Relaxed structures from a DFT study of hexafluorobutadiene adsorbed on fluorinated α-Al2O3(0001), with 15.3 bridging F per nm²

They can include metastable forms and reference structures, such as a clean host or a free molecule. Learned potentials proposed many of the starting structures, and made any amorphous part.

The free adsorbate (C4F6), relaxed in r2SCAN+rVV10:
10
C4F6
F 2.818 0.264 0.336
C 1.529 0.105 0.495
F 1.123 0.515 1.672
C 0.719 -0.39 -0.442
F 1.273 -0.822 -1.593
C -0.709 -0.498 -0.336
F -1.245 -1.703 -0.617
C -1.535 0.485 0.021
F -2.824 0.333 0.187
F -1.147 1.712 0.277

A slab (Al42C4F48O42), relaxed in r2SCAN+rVV10 with the first 28 atoms held:
136
Lattice="12.5758 0 0 -6.2879 10.891 0 0 0 27" pbc="T T F"
F 10.91 0.639 5
F 1.387 1.123 5.001
F 3.873 1.349 5.001
F 6.419 2.195 5.001
F 9.472 2.679 5
F -0.618 2.905 5
F 1.928 3.751 5
F 4.981 4.235 5
F 7.466 4.461 5
F -2.563 5.307 5
F 0.489 5.791 5
F 2.975 6.017 5
F 5.521 6.863 5
F -4.002 7.347 5
F -1.516 7.573 5
F 1.03 8.419 5.001
F 4.082 8.903 5
F 6.568 9.129 5
F -3.462 9.975 5
F -0.409 10.459 5
F 2.077 10.684 5
Al 5.391 1.038 5.824
Al 0.899 2.593 5.824
Al 8.984 4.149 5.824
Al 4.492 5.705 5.824
Al 0.001 7.261 5.824
Al -4.49 8.817 5.824
Al 3.594 10.373 5.824
Al 2.696 0.519 6.153
Al 10.78 2.075 6.152
Al 6.289 3.631 6.152
Al 1.797 5.186 6.152
Al -2.694 6.742 6.152
Al 5.391 8.298 6.152
Al 0.899 9.854 6.152
O 4.28 0.076 7.066
O 6.778 0.556 7.065
O 9.605 0.924 7.065
O -0.212 1.632 7.066
O 2.287 2.112 7.066
O 5.114 2.48 7.066
O 7.873 3.188 7.065
O 10.372 3.668 7.066
O 0.622 4.036 7.066
O 3.381 4.744 7.065
O 5.88 5.224 7.066
O 8.707 5.592 7.066
O -1.11 6.3 7.066
O 1.389 6.78 7.066
O 4.215 7.148 7.066
O 6.975 7.855 7.066
O -3.103 8.335 7.066
O -0.276 8.703 7.066
O 2.483 9.411 7.066
O 4.982 9.891 7.066
O -4.768 10.259 7.066
Al 0.001 0 7.882
Al 8.086 1.556 7.88
Al 3.594 3.112 7.88
Al -0.897 4.668 7.882
Al 7.187 6.224 7.881
Al 2.695 7.779 7.882
Al -1.796 9.335 7.881
Al 5.39 1.037 8.424
Al 0.899 2.593 8.426
Al 8.985 4.149 8.425
Al 4.491 5.706 8.425
Al 0 7.26 8.426
Al -4.491 8.816 8.426
Al 3.595 10.372 8.426
O 8.363 0.113 9.24
O 11.19 0.482 9.242
O 1.112 0.961 9.241
O 3.87 1.669 9.24
O 6.699 2.037 9.238
O 9.199 2.517 9.241
O -0.621 3.225 9.242
O 2.205 3.595 9.241
O 4.705 4.073 9.24
O 7.463 4.78 9.24
O -2.286 5.15 9.242
O 0.214 5.629 9.242
O 2.972 6.337 9.242
O 5.799 6.705 9.243
O 8.298 7.184 9.243
O -1.519 7.892 9.243
O 1.306 8.262 9.242
O 3.807 8.74 9.243
O 6.565 9.447 9.243
O -3.184 9.818 9.242
O -0.684 10.296 9.24
Al 6.289 3.629 10.15
Al 2.695 0.52 10.162
Al 10.783 2.074 10.164
Al 1.797 5.187 10.164
Al -2.695 6.742 10.165
Al 5.39 8.297 10.165
Al 0.9 9.854 10.158
Al 0.002 -0.001 10.478
Al 8.092 1.557 10.475
Al 3.59 3.112 10.476
Al -0.897 4.668 10.478
Al 7.186 6.222 10.478
Al 2.695 7.78 10.478
Al -1.799 9.334 10.476
F 7.055 0.405 11.304
F 9.603 1.241 11.309
F -0.482 1.469 11.31
F 2.562 1.957 11.307
F 5.11 2.792 11.301
F 7.602 3.029 11.301
F -1.926 3.512 11.31
F 0.618 4.354 11.311
F 3.11 4.581 11.311
F 6.156 5.062 11.31
F 8.7 5.907 11.312
F -1.383 6.136 11.312
F 1.666 6.625 11.311
F 4.209 7.466 11.312
F 6.7 7.689 11.313
F -2.826 8.181 11.312
F -0.283 9.03 11.314
F 2.207 9.25 11.31
F 5.261 9.736 11.312
F -4.77 10.576 11.309
F -2.277 10.809 11.305
F 4.203 1.485 13.905
F 7.757 1.652 13.941
F -1.6 9.758 13.904
C 5.473 1.055 13.972
C 6.483 2.079 14.005
C 6.287 3.401 14.046
F 7.277 4.263 14.02
F 0.556 10.036 14.038
C -0.614 10.624 13.978
F 5.117 3.991 14.09

A slab (Al42C4F48O42), relaxed in r2SCAN+rVV10 with the first 28 atoms held:
136
Lattice="12.5758 0 0 -6.2879 10.891 0 0 0 27" pbc="T T F"
F 10.91 0.639 5
F 1.387 1.123 5.001
F 3.873 1.349 5.001
F 6.419 2.195 5.001
F 9.472 2.679 5
F -0.618 2.905 5
F 1.928 3.751 5
F 4.981 4.235 5
F 7.466 4.461 5
F -2.563 5.307 5
F 0.489 5.791 5
F 2.975 6.017 5
F 5.521 6.863 5
F -4.002 7.347 5
F -1.516 7.573 5
F 1.03 8.419 5.001
F 4.082 8.903 5
F 6.568 9.129 5
F -3.462 9.975 5
F -0.409 10.459 5
F 2.077 10.684 5
Al 5.391 1.038 5.824
Al 0.899 2.593 5.824
Al 8.984 4.149 5.824
Al 4.492 5.705 5.824
Al 0.001 7.261 5.824
Al -4.49 8.817 5.824
Al 3.594 10.373 5.824
Al 2.696 0.519 6.153
Al 10.78 2.074 6.152
Al 6.289 3.631 6.153
Al 1.798 5.186 6.152
Al -2.694 6.742 6.152
Al 5.39 8.298 6.152
Al 0.899 9.854 6.153
O 4.28 0.076 7.066
O 6.778 0.556 7.066
O 9.605 0.924 7.066
O -0.212 1.632 7.066
O 2.287 2.112 7.066
O 5.113 2.48 7.066
O 7.873 3.188 7.065
O 10.372 3.668 7.065
O 0.622 4.036 7.065
O 3.382 4.744 7.066
O 5.88 5.224 7.066
O 8.707 5.592 7.065
O -1.11 6.3 7.065
O 1.388 6.78 7.066
O 4.215 7.148 7.066
O 6.975 7.856 7.066
O -3.103 8.336 7.066
O -0.276 8.704 7.066
O 2.483 9.411 7.066
O 4.982 9.891 7.066
O -4.768 10.259 7.066
Al 0.001 0 7.88
Al 8.085 1.556 7.881
Al 3.594 3.112 7.884
Al -0.897 4.668 7.879
Al 7.187 6.224 7.881
Al 2.696 7.779 7.881
Al -1.796 9.336 7.882
Al 5.39 1.038 8.426
Al 0.9 2.593 8.425
Al 8.984 4.15 8.425
Al 4.493 5.705 8.425
Al 0 7.262 8.425
Al -4.491 8.816 8.426
Al 3.593 10.372 8.426
O 8.362 0.112 9.242
O 11.188 0.482 9.242
O 1.111 0.96 9.241
O 3.87 1.669 9.242
O 6.699 2.038 9.239
O 9.197 2.516 9.239
O -0.62 3.224 9.241
O 2.206 3.594 9.241
O 4.706 4.074 9.242
O 7.464 4.781 9.241
O -2.285 5.151 9.24
O 0.214 5.629 9.241
O 2.972 6.338 9.24
O 5.799 6.706 9.242
O 8.299 7.184 9.242
O -1.52 7.892 9.243
O 1.307 8.262 9.243
O 3.807 8.74 9.243
O 6.565 9.447 9.243
O -3.185 9.817 9.243
O -0.685 10.297 9.243
Al 2.695 0.519 10.161
Al 10.778 2.075 10.158
Al 6.291 3.63 10.161
Al 1.798 5.187 10.154
Al -2.694 6.743 10.163
Al 5.39 8.297 10.165
Al 0.899 9.854 10.164
Al 8.086 1.556 10.476
Al 3.598 3.112 10.483
Al -0.898 4.668 10.474
Al 7.187 6.223 10.477
Al 2.695 7.779 10.478
Al -1.797 9.337 10.479
Al 6.288 10.888 10.474
F 7.057 0.402 11.311
F 9.603 1.243 11.309
F -0.483 1.469 11.311
F 2.553 1.959 11.302
F 5.118 2.79 11.3
F 7.605 3.026 11.308
F -1.933 3.514 11.301
F 0.619 4.354 11.309
F 3.107 4.588 11.303
F 6.158 5.067 11.31
F 8.702 5.91 11.31
F -1.382 6.134 11.311
F 1.665 6.622 11.311
F 4.209 7.465 11.312
F 6.701 7.691 11.311
F -2.824 8.18 11.311
F -0.282 9.023 11.312
F 2.209 9.247 11.312
F 5.259 9.737 11.312
F -4.776 10.582 11.315
F -2.285 10.806 11.311
F 3.623 3.155 13.618
F -0.469 3.125 13.663
C 0.269 2.128 14.085
C 2.406 3.378 14.159
F 2.855 5.664 14.194
F -0.436 1.043 14.292
C 1.58 2.211 14.315
C 2.092 4.636 14.47
F 2.219 1.095 14.715
F 0.977 4.991 15.062

The free adsorbate (C4F6), relaxed in r2SCAN+rVV10:
10
C4F6
F -2.982 -0.228 0.058
C -1.741 -0.653 0.052
F -1.664 -1.959 0.118
C -0.697 0.181 -0.017
F -0.964 1.495 -0.069
C 0.696 -0.18 -0.042
F 0.96 -1.495 -0.106
C 1.742 0.653 -0.009
F 2.982 0.227 -0.05
F 1.668 1.959 0.066
